Relaxed surfaces of CrFe3V4O16 (P2/m)

Miller indices refer to the conventional cell with roughly a = 8.3 Å, b = 5.6 Å, c = 6.1 Å, beta = 90.1°. A slab's termination, or an adsorbate's site, needn't be the most stable one. Unless it was free, the lattice is the bulk crystal's, which may come from another functional.

A (100) slab (2 Cr, 6 Fe, 32 O and 8 V atoms, net moment 4 μB), relaxed in r2SCAN+U:
48
Lattice="6.1426 0 0 0 11.1921 0 0 0 22.82" pbc="T T F"
O 4.608 1.374 7.388
O 4.624 4.254 7.381
O 4.608 6.97 7.381
O 4.621 9.849 7.384
V 4.627 0.015 8.433
V 4.627 5.612 8.427
Fe 4.602 2.816 8.48
Fe 4.562 8.41 8.477
O 0.134 2.802 9.365
O 2.946 2.8 9.409
O 0.08 8.4 9.402
O 2.897 8.4 9.38
O 3.296 0.005 9.489
O 5.953 0.016 9.483
O 3.294 5.603 9.484
O 5.952 5.611 9.479
V 1.523 2.802 10.28
V 1.492 8.399 10.282
O 1.512 1.343 11.272
O 1.514 4.264 11.264
O 1.507 6.938 11.271
O 1.507 9.858 11.27
Cr 0.015 0.003 11.422
Fe 3.085 0.012 11.423
Cr 0.017 5.6 11.42
Fe 3.091 5.601 11.415
O 4.668 1.341 11.576
O 4.67 4.257 11.561
O 4.662 6.936 11.573
O 4.662 9.859 11.57
V 4.685 2.805 12.559
V 4.651 8.4 12.558
O 2.87 0.007 13.355
O 6.102 2.8 13.437
O 0.223 5.587 13.355
O 2.878 5.594 13.355
O 3.224 8.396 13.426
O 0.214 11.176 13.358
O 3.278 2.804 13.459
O 6.035 8.397 13.478
Fe 1.614 2.787 14.37
V 1.548 5.585 14.409
Fe 1.572 8.384 14.351
V 1.539 11.182 14.411
O 1.529 1.344 15.461
O 1.562 4.23 15.461
O 1.549 6.946 15.452
O 1.566 9.821 15.452

A (100) slab with H added as an adsorbate (2 Cr, 6 Fe, 1 H, 32 O and 8 V atoms, net moment 3 μB), relaxed in r2SCAN+U with the first 16 atoms held:
49
Lattice="6.1426 0 0 0 11.1921 0 0 0 22.82" pbc="T T F"
O 4.544 1.372 6.141
O 4.545 4.232 6.141
O 4.558 6.961 6.136
O 4.56 9.834 6.136
V 4.551 0.006 7.175
Fe 4.699 2.801 7.243
V 4.551 5.597 7.175
Fe 4.673 8.398 7.232
O 0.307 2.802 7.966
O 0.268 8.398 7.985
O 3.219 0 8.227
O 5.876 0.012 8.228
O 3.219 5.602 8.227
O 5.876 5.592 8.229
O 3.101 2.801 8.286
O 3.072 8.397 8.262
V 1.593 2.795 9.023
V 1.574 8.404 9.019
O 1.453 1.382 10.034
O 1.506 4.268 10.016
O 1.5 6.932 10.013
O 1.45 9.819 10.029
Cr 0.042 0.005 10.133
Fe 3.103 0.003 10.148
Fe 3.071 5.601 10.14
Cr 0.025 5.6 10.156
O 4.676 4.266 10.342
O 4.671 6.935 10.337
O 4.756 1.379 10.399
O 4.756 9.821 10.392
V 4.602 2.82 11.335
V 4.584 8.382 11.329
O 3.097 2.754 12.111
O 0.319 5.609 12.107
O 2.968 5.597 12.107
O 3.069 8.444 12.085
O 0.396 0 12.155
O 3.117 0.003 12.301
O 5.897 2.815 12.402
O 5.862 8.385 12.416
H 4.004 0.019 12.69
Fe 1.495 2.807 13.098
Fe 1.471 8.391 13.084
V 1.645 5.602 13.15
V 1.599 0.002 13.31
O 1.639 4.231 14.198
O 1.652 6.976 14.191
O 1.546 1.367 14.292
O 1.547 9.825 14.285

A (100) slab with H added as an adsorbate (2 Cr, 6 Fe, 1 H, 32 O and 8 V atoms, net moment 5 μB), relaxed in r2SCAN+U with the first 16 atoms held:
49
Lattice="6.1426 0 0 0 11.1921 0 0 0 22.82" pbc="T T F"
O 4.544 1.372 6.141
O 4.545 4.232 6.141
O 4.558 6.961 6.136
O 4.56 9.834 6.136
V 4.551 0.006 7.175
Fe 4.699 2.801 7.243
V 4.551 5.597 7.175
Fe 4.673 8.398 7.232
O 0.307 2.802 7.966
O 0.268 8.398 7.985
O 3.219 0 8.227
O 5.876 0.012 8.228
O 3.219 5.602 8.227
O 5.876 5.592 8.229
O 3.101 2.801 8.286
O 3.072 8.397 8.262
V 1.595 2.804 9.015
V 1.579 8.396 9.019
O 1.466 1.325 9.987
O 1.493 4.27 9.97
O 1.511 6.954 10.013
O 1.491 9.859 10.023
Cr 6.139 0.004 10.119
Fe 3.075 11.189 10.143
Cr 0.028 5.594 10.173
Fe 3.105 5.613 10.188
O 4.661 1.317 10.285
O 4.697 4.274 10.305
O 4.673 9.854 10.33
O 4.704 6.957 10.355
V 4.473 2.804 11.254
V 4.709 8.406 11.346
O 2.917 2.794 11.781
O 2.929 0.012 12.084
O 0.298 5.456 12.091
O 2.967 5.605 12.088
O 0.168 0.117 12.165
O 3.292 8.419 12.232
O 6.115 8.455 12.25
H 5.694 0.812 12.475
O 5.532 2.629 12.537
Fe 1.287 2.927 12.815
V 1.696 0.117 13.234
V 1.629 5.567 13.176
Fe 1.641 8.438 13.18
O 1.777 1.476 14.132
O 1.648 4.253 14.187
O 1.589 6.973 14.208
O 1.671 9.943 14.25

A (100) slab with H added as an adsorbate (2 Cr, 6 Fe, 1 H, 32 O and 8 V atoms, net moment 3 μB), relaxed in r2SCAN+U with the first 16 atoms held:
49
Lattice="6.1426 0 0 0 11.1921 0 0 0 22.82" pbc="T T F"
O 4.544 1.372 6.141
O 4.545 4.232 6.141
O 4.558 6.961 6.136
O 4.56 9.834 6.136
V 4.551 0.006 7.175
Fe 4.699 2.801 7.243
V 4.551 5.597 7.175
Fe 4.673 8.398 7.232
O 0.307 2.802 7.966
O 0.268 8.398 7.985
O 3.219 0 8.227
O 5.876 0.012 8.228
O 3.219 5.602 8.227
O 5.876 5.592 8.229
O 3.101 2.801 8.286
O 3.072 8.397 8.262
V 1.601 2.805 9.012
V 1.577 8.394 9.02
O 1.494 1.343 9.989
O 1.505 4.263 10.005
O 1.485 6.944 10.012
O 1.497 9.852 10.012
Fe 3.087 0.043 10.16
Fe 3.099 5.559 10.158
Cr 6.135 5.601 10.153
Cr 0.007 11.178 10.158
O 4.675 1.315 10.332
O 4.672 4.281 10.349
O 4.641 6.938 10.324
O 4.644 9.861 10.327
V 4.947 2.77 11.326
V 4.526 8.399 11.296
O 3.014 8.407 12.012
O 2.892 0.216 12.119
O 0.188 5.64 12.109
O 0.25 11.123 12.108
O 0.258 2.78 12.175
O 2.863 5.539 12.154
O 5.787 8.402 12.381
O 3.546 3.122 12.539
H 3.495 4.126 12.5
Fe 1.413 8.418 13.033
V 1.568 0.023 13.163
V 1.483 5.61 13.182
Fe 1.776 2.777 13.277
O 1.69 9.82 14.146
O 1.522 6.999 14.169
O 1.496 1.318 14.3
O 1.494 4.281 14.267

A (100) slab with H added as an adsorbate (2 Cr, 6 Fe, 1 H, 32 O and 8 V atoms, net moment 5 μB), relaxed in r2SCAN+U with the first 16 atoms held:
49
Lattice="6.1426 0 0 0 11.1921 0 0 0 22.82" pbc="T T F"
O 4.544 1.372 6.141
O 4.545 4.232 6.141
O 4.558 6.961 6.136
O 4.56 9.834 6.136
V 4.551 0.006 7.175
Fe 4.699 2.801 7.243
V 4.551 5.597 7.175
Fe 4.673 8.398 7.232
O 0.307 2.802 7.966
O 0.268 8.398 7.985
O 3.219 0 8.227
O 5.876 0.012 8.228
O 3.219 5.602 8.227
O 5.876 5.592 8.229
O 3.101 2.801 8.286
O 3.072 8.397 8.262
V 1.6 2.798 9.001
V 1.58 8.402 9.018
O 1.477 1.303 9.922
O 1.525 4.278 9.953
O 1.5 6.946 10.007
O 1.493 9.85 10.036
Fe 3.034 0.041 10.203
Cr 0.02 5.599 10.159
Fe 3.085 5.585 10.157
Cr 6.116 11.163 10.16
O 4.649 6.922 10.324
O 4.678 1.367 10.385
O 4.742 4.196 10.369
O 4.587 9.873 10.352
V 4.564 8.382 11.317
V 5.004 2.781 11.359
O 0.396 2.75 11.834
O 2.697 0.485 12.126
O 2.916 5.416 12.051
O 0.219 5.564 12.073
O 3.086 8.376 12.094
O 0.064 11.111 12.084
O 5.882 8.349 12.328
O 4.072 2.845 12.929
Fe 2.083 2.499 13.046
V 1.565 5.434 13.109
Fe 1.475 8.286 13.129
V 1.357 0.02 13.179
H 4.508 3.267 13.683
O 1.529 4.043 14.039
O 1.608 9.785 14.126
O 1.63 6.802 14.165
O 1.157 1.259 14.262

A (100) slab with H added as an adsorbate (2 Cr, 6 Fe, 1 H, 32 O and 8 V atoms, net moment 5 μB), relaxed in r2SCAN+U with the first 16 atoms held:
49
Lattice="6.1426 0 0 0 11.1921 0 0 0 22.82" pbc="T T F"
O 4.544 1.372 6.141
O 4.545 4.232 6.141
O 4.558 6.961 6.136
O 4.56 9.834 6.136
V 4.551 0.006 7.175
Fe 4.699 2.801 7.243
V 4.551 5.597 7.175
Fe 4.673 8.398 7.232
O 0.307 2.802 7.966
O 0.268 8.398 7.985
O 3.219 0 8.227
O 5.876 0.012 8.228
O 3.219 5.602 8.227
O 5.876 5.592 8.229
O 3.101 2.801 8.286
O 3.072 8.397 8.262
V 1.595 2.803 9.012
V 1.578 8.403 9.018
O 1.489 1.339 9.982
O 1.478 4.284 9.977
O 1.502 6.941 10.015
O 1.503 9.852 10.011
Cr 0.005 5.597 10.147
Fe 3.087 5.599 10.136
Cr 0.022 0.02 10.176
Fe 3.104 -0.001 10.171
O 4.682 1.344 10.312
O 4.66 4.293 10.306
O 4.669 6.94 10.334
O 4.695 9.845 10.343
V 4.438 2.812 11.28
V 4.636 8.395 11.331
O 2.87 2.831 11.8
O 0.344 0.159 12.099
O 0.294 5.525 12.099
O 2.943 5.576 12.124
O 3.171 8.367 12.138
O 3.008 11.18 12.084
O 5.983 8.377 12.316
O 5.462 2.854 12.577
Fe 1.204 2.596 12.735
V 1.615 5.473 13.125
Fe 1.552 8.363 13.137
V 1.687 0.039 13.173
O 1.771 1.367 14.176
O 1.548 4.014 14.198
O 1.608 6.827 14.157
O 1.621 9.815 14.194
H 2.188 3.697 14.846

A (100) slab with H added as an adsorbate (2 Cr, 6 Fe, 1 H, 32 O and 8 V atoms, net moment 3 μB), relaxed in r2SCAN+U with the first 16 atoms held:
49
Lattice="6.1426 0 0 0 11.1921 0 0 0 22.82" pbc="T T F"
O 4.544 1.372 6.141
O 4.545 4.232 6.141
O 4.558 6.961 6.136
O 4.56 9.834 6.136
V 4.551 0.006 7.175
Fe 4.699 2.801 7.243
V 4.551 5.597 7.175
Fe 4.673 8.398 7.232
O 0.307 2.802 7.966
O 0.268 8.398 7.985
O 3.219 0 8.227
O 5.876 0.012 8.228
O 3.219 5.602 8.227
O 5.876 5.592 8.229
O 3.101 2.801 8.286
O 3.072 8.397 8.262
V 1.597 2.806 9.011
V 1.575 8.4 9.018
O 1.512 1.34 9.981
O 1.48 4.266 9.984
O 1.486 6.933 9.996
O 1.5 9.858 10.017
Cr -0.001 5.589 10.146
Fe 3.09 5.64 10.145
Cr 0.041 0.028 10.166
Fe 3.126 11.129 10.173
O 4.684 1.356 10.334
O 4.647 4.245 10.312
O 4.677 6.903 10.305
O 4.723 9.872 10.305
V 4.408 2.801 11.282
V 4.601 8.39 11.304
O 2.833 2.751 11.863
O 3.121 8.314 12.025
O 0.485 0.315 12.14
O 2.964 5.5 12.095
O 0.291 5.566 12.088
O 3.108 11.041 12.104
O 5.851 8.404 12.379
O 5.534 2.84 12.517
Fe 1.187 2.336 12.755
V 1.621 5.414 13.102
Fe 1.488 8.221 13.1
V 1.811 11.066 13.213
O 1.437 3.843 14.065
O 1.902 1.311 14.152
O 1.707 6.652 14.204
O 1.607 9.767 14.232
H 2.074 3.569 14.738

A (100) slab with H added as an adsorbate (2 Cr, 6 Fe, 1 H, 32 O and 8 V atoms, net moment 3 μB), relaxed in r2SCAN+U with the first 16 atoms held:
49
Lattice="6.1426 0 0 0 11.1921 0 0 0 22.82" pbc="T T F"
O 4.544 1.372 6.141
O 4.545 4.232 6.141
O 4.558 6.961 6.136
O 4.56 9.834 6.136
V 4.551 0.006 7.175
Fe 4.699 2.801 7.243
V 4.551 5.597 7.175
Fe 4.673 8.398 7.232
O 0.307 2.802 7.966
O 0.268 8.398 7.985
O 3.219 0 8.227
O 5.876 0.012 8.228
O 3.219 5.602 8.227
O 5.876 5.592 8.229
O 3.101 2.801 8.286
O 3.072 8.397 8.262
V 1.598 2.802 9.024
V 1.575 8.399 9.013
O 1.517 1.336 10.033
O 1.502 4.246 10.009
O 1.485 6.932 9.96
O 1.482 9.883 9.99
Fe 3.076 11.184 10.118
Cr 0 0.004 10.157
Cr 0.019 5.613 10.176
Fe 3.102 5.608 10.166
O 4.695 4.239 10.336
O 4.674 6.926 10.304
O 4.637 9.9 10.331
O 4.659 1.335 10.361
V 4.606 2.809 11.339
V 4.423 8.387 11.291
O 2.87 8.419 11.839
O 3.133 2.76 12.142
O 3.024 5.561 12.063
O 0.357 5.737 12.088
O 0.305 11.14 12.109
O 3.045 11.156 12.224
O 5.942 2.794 12.337
O 5.477 8.463 12.557
H 3.92 10.981 12.599
Fe 1.212 8.387 12.954
V 1.705 5.659 13.149
Fe 1.515 2.813 13.151
V 1.516 11.12 13.291
O 1.848 7.003 14.12
O 1.625 4.269 14.195
O 1.527 1.331 14.254
O 1.36 9.839 14.297

A (100) slab with H added as an adsorbate (2 Cr, 6 Fe, 1 H, 32 O and 8 V atoms, net moment 5 μB), relaxed in r2SCAN+U with the first 16 atoms held:
49
Lattice="6.1426 0 0 0 11.1921 0 0 0 22.82" pbc="T T F"
O 4.544 1.372 6.141
O 4.545 4.232 6.141
O 4.558 6.961 6.136
O 4.56 9.834 6.136
V 4.551 0.006 7.175
Fe 4.699 2.801 7.243
V 4.551 5.597 7.175
Fe 4.673 8.398 7.232
O 0.307 2.802 7.966
O 0.268 8.398 7.985
O 3.219 0 8.227
O 5.876 0.012 8.228
O 3.219 5.602 8.227
O 5.876 5.592 8.229
O 3.101 2.801 8.286
O 3.072 8.397 8.262
V 1.595 2.801 9.011
V 1.578 8.401 9.02
O 1.494 1.331 9.972
O 1.472 4.28 9.971
O 1.498 6.938 10.015
O 1.505 9.849 10.016
Fe 3.083 5.599 10.138
Cr 6.141 5.592 10.146
Cr 0.027 0.02 10.177
Fe 3.111 11.187 10.17
O 4.684 1.337 10.317
O 4.654 4.291 10.31
O 4.67 6.938 10.336
O 4.704 9.84 10.347
V 4.424 2.807 11.283
V 4.634 8.39 11.335
O 2.852 2.814 11.794
O 0.376 0.199 12.108
O 0.282 5.515 12.095
O 2.93 5.558 12.119
O 3.159 8.35 12.126
O 3.035 11.149 12.087
O 5.974 8.372 12.331
O 5.436 2.844 12.583
Fe 1.179 2.493 12.711
V 1.601 5.44 13.119
Fe 1.549 8.32 13.141
V 1.723 0.006 13.182
O 1.516 3.956 14.148
O 1.829 1.328 14.187
O 1.603 6.786 14.163
O 1.631 9.778 14.19
H 2.15 3.606 14.784

A (100) slab with H added as an adsorbate (2 Cr, 6 Fe, 1 H, 32 O and 8 V atoms, net moment 3 μB), relaxed in r2SCAN+U with the first 16 atoms held:
49
Lattice="6.1426 0 0 0 11.1921 0 0 0 22.82" pbc="T T F"
O 4.544 1.372 6.141
O 4.545 4.232 6.141
O 4.558 6.961 6.136
O 4.56 9.834 6.136
V 4.551 0.006 7.175
Fe 4.699 2.801 7.243
V 4.551 5.597 7.175
Fe 4.673 8.398 7.232
O 0.307 2.802 7.966
O 0.268 8.398 7.985
O 3.219 0 8.227
O 5.876 0.012 8.228
O 3.219 5.602 8.227
O 5.876 5.592 8.229
O 3.101 2.801 8.286
O 3.072 8.397 8.262
V 1.593 2.796 9.022
V 1.574 8.404 9.018
O 1.455 1.38 10.029
O 1.503 4.269 10.014
O 1.498 6.931 10.01
O 1.453 9.821 10.024
Cr 0.048 0.006 10.132
Fe 3.07 5.601 10.139
Fe 3.108 0.003 10.153
Cr 0.025 5.601 10.157
O 4.679 4.263 10.347
O 4.674 6.939 10.339
O 4.764 1.381 10.408
O 4.763 9.821 10.402
V 4.572 2.82 11.341
V 4.557 8.382 11.333
O 3.019 8.444 12.042
O 3.039 2.754 12.065
O 0.342 5.608 12.103
O 2.994 5.6 12.105
O 0.442 11.189 12.145
O 3.152 0.003 12.304
O 5.826 2.818 12.46
O 5.8 8.383 12.464
H 4.036 0.013 12.695
Fe 1.452 2.805 13.085
V 1.669 5.603 13.147
Fe 1.432 8.393 13.068
V 1.633 0 13.31
O 1.659 4.226 14.184
O 1.668 6.984 14.177
O 1.56 1.369 14.283
O 1.564 9.819 14.277

A (100) slab (2 Cr, 6 Fe, 32 O and 8 V atoms, net moment 4 μB), relaxed in r2SCAN+U with the first 16 atoms held:
48
Lattice="6.1426 0 0 0 11.1921 0 0 0 22.82" pbc="T T F"
O 4.544 1.372 6.141
O 4.545 4.232 6.141
O 4.558 6.961 6.136
O 4.56 9.834 6.136
V 4.551 0.006 7.175
Fe 4.699 2.801 7.243
V 4.551 5.597 7.175
Fe 4.673 8.398 7.232
O 0.307 2.802 7.966
O 0.268 8.398 7.985
O 3.219 0 8.227
O 5.876 0.012 8.228
O 3.219 5.602 8.227
O 5.876 5.592 8.229
O 3.101 2.801 8.286
O 3.072 8.397 8.262
V 1.597 2.802 9.017
V 1.577 8.398 9.013
O 1.498 1.344 10.002
O 1.5 4.262 10.003
O 1.493 6.94 9.998
O 1.495 9.858 9.998
Cr 0.014 0.005 10.159
Fe 3.085 0.004 10.158
Cr 0.014 5.599 10.159
Fe 3.085 5.601 10.158
O 4.676 1.343 10.321
O 4.676 4.261 10.321
O 4.672 6.94 10.315
O 4.673 9.857 10.315
V 4.584 2.801 11.306
V 4.576 8.397 11.301
O 3.083 2.802 12.046
O 3.073 8.398 12.034
O 2.957 0.008 12.091
O 0.299 5.606 12.088
O 2.956 5.603 12.09
O 0.3 11.187 12.089
O 5.881 2.801 12.348
O 5.868 8.397 12.35
V 1.625 0.003 13.142
Fe 1.483 2.803 13.082
V 1.625 5.604 13.142
Fe 1.474 8.399 13.076
O 1.612 1.367 14.18
O 1.619 4.239 14.178
O 1.626 6.969 14.178
O 1.632 9.829 14.177
